Relaxed crystal structures

Nb3SeI7 (P3m1), relaxed in r2SCAN+rVV10:
{"group": "P3m1", "cell": {"a": 7.627, "c": 6.808}, "sites": [["Nb", "3d", 0.1305, 0.8695, 0], ["Se", "1a", 0, 0, 0.2727], ["I", "1b", "1/3", "2/3", 0.7852], ["I", "3d", 0.5018, 0.4982, 0.2288], ["I", "3d", 0.8312, 0.1688, 0.7289]]}

ScSeI (P3m1), relaxed in r2SCAN+rVV10:
{"group": "P3m1", "cell": {"a": 3.966, "c": 6.516}, "sites": [["Sc", "1a", 0, 0, 0], ["Se", "1b", "1/3", "2/3", 0.1967], ["I", "1c", "2/3", "1/3", 0.7028]]}

Ca2SeI2 (P-3m1), relaxed in r2SCAN+rVV10:
{"group": "P-3m1", "cell": {"a": 4.313, "c": 10.517}, "sites": [["Se", "1a", 0, 0, 0], ["Ca", "2d", "1/3", "2/3", 0.1586], ["I", "2d", "2/3", "1/3", 0.3338]]}

Mg2SeI2 (P-3m1), relaxed in r2SCAN+rVV10:
{"group": "P-3m1", "cell": {"a": 4.017, "c": 10.1}, "sites": [["Se", "1a", 0, 0, 0], ["Mg", "2d", "1/3", "2/3", 0.1528], ["I", "2d", "2/3", "1/3", 0.3225]]}

Ca5Se4I2 (P-3m1), relaxed in r2SCAN+rVV10:
{"group": "P-3m1", "cell": {"a": 4.231, "c": 20.791}, "sites": [["Ca", "1a", 0, 0, 0], ["Se", "2d", "1/3", "2/3", 0.0813], ["Ca", "2d", "2/3", "1/3", 0.1625], ["Se", "2c", 0, 0, 0.2439], ["Ca", "2d", "1/3", "2/3", 0.3251], ["I", "2d", "2/3", "1/3", 0.4156]]}

Ca5Se4I2 (P-3m1), relaxed in r2SCAN+rVV10:
{"group": "P-3m1", "cell": {"a": 4.2, "c": 21.178}, "sites": [["Ca", "1a", 0, 0, 0], ["Se", "2d", "1/3", "2/3", 0.0803], ["Ca", "2d", "2/3", "1/3", 0.1603], ["Se", "2c", 0, 0, 0.244], ["Ca", "2d", "2/3", "1/3", 0.3277], ["I", "2d", "1/3", "2/3", 0.417]]}

Mg5Se4I2 (P-3m1), relaxed in r2SCAN+rVV10:
{"group": "P-3m1", "cell": {"a": 3.926, "c": 19.587}, "sites": [["Mg", "1a", 0, 0, 0], ["Se", "2d", "1/3", "2/3", 0.0796], ["Mg", "2d", "2/3", "1/3", 0.1592], ["Se", "2c", 0, 0, 0.2389], ["Mg", "2d", "1/3", "2/3", 0.3185], ["I", "2d", "2/3", "1/3", 0.4077]]}

Ca5Se4I2 (R3m), relaxed in r2SCAN+rVV10:
{"group": "R3m", "cell": {"a": 4.215, "c": 62.917}, "sites": [["Ca", "3a", 0, 0, 0], ["Ca", "3a", 0, 0, 0.7205], ["Ca", "3a", 0, 0, 0.7767], ["Ca", "3a", 0, 0, 0.2795], ["Ca", "3a", 0, 0, 0.5589], ["Se", "3a", 0, 0, 0.3603], ["Se", "3a", 0, 0, 0.0819], ["Se", "3a", 0, 0, 0.6397], ["Se", "3a", 0, 0, 0.9192], ["I", "3a", 0, 0, 0.4733], ["I", "3a", 0, 0, 0.1956]]}

LiNbSe2 (P63/mmc), relaxed in vdW-DF-cx:
{"group": "P6_3/mmc", "cell": {"a": 3.49, "c": 13.548}, "sites": [["Li", "2a", 0, 0, 0], ["Nb", "2b", 0, 0, 0.25], ["Se", "4f", "1/3", "2/3", 0.1271]]}

Be5Se4I2 (P-4m2), relaxed in r2SCAN+rVV10:
{"group": "P-4m2", "cell": {"a": 3.713, "c": 16.478}, "sites": [["Be", "1a", 0, 0, 0], ["Se", "2g", 0, 0.5, 0.0768], ["Be", "2f", 0.5, 0.5, 0.1536], ["Se", "2g", 0, 0.5, 0.7694], ["Be", "2e", 0, 0, 0.307], ["I", "2g", 0, 0.5, 0.3993]]}

Be2SeI2 (I-4m2), relaxed in vdW-DF-cx:
{"group": "I-4m2", "cell": {"a": 3.793, "c": 17.43}, "sites": [["Se", "2a", 0, 0, 0], ["Be", "4f", 0, 0.5, 0.0714], ["I", "4e", 0, 0, 0.3423]]}

ScSeI (P4/nmm), relaxed in r2SCAN+rVV10:
{"group": "P4/nmm", "origin": 2, "cell": {"a": 3.893, "c": 11.609}, "sites": [["Sc", "2c", 0.25, 0.25, 0.1371], ["Se", "2c", 0.25, 0.25, 0.8932], ["I", "2c", 0.25, 0.25, 0.3642]]}

Mg5Se4I2 (P-3m1), relaxed in r2SCAN+rVV10:
{"group": "P-3m1", "cell": {"a": 3.905, "c": 19.804}, "sites": [["Mg", "1a", 0, 0, 0], ["Se", "2d", "1/3", "2/3", 0.0802], ["Mg", "2c", 0, 0, 0.1604], ["Se", "2d", "2/3", "1/3", 0.2406], ["Mg", "2c", 0, 0, 0.3211], ["I", "2d", "1/3", "2/3", 0.4094]]}

Sc3SeI7 (P3m1), relaxed in r2SCAN+rVV10:
{"group": "P3m1", "cell": {"a": 8.145, "c": 6.741}, "sites": [["Sc", "3d", 0.1573, 0.8427, 0], ["Se", "1a", 0, 0, 0.2069], ["I", "1b", "1/3", "2/3", 0.7452], ["I", "3d", 0.4993, 0.5007, 0.2359], ["I", "3d", 0.8343, 0.1657, 0.739]]}
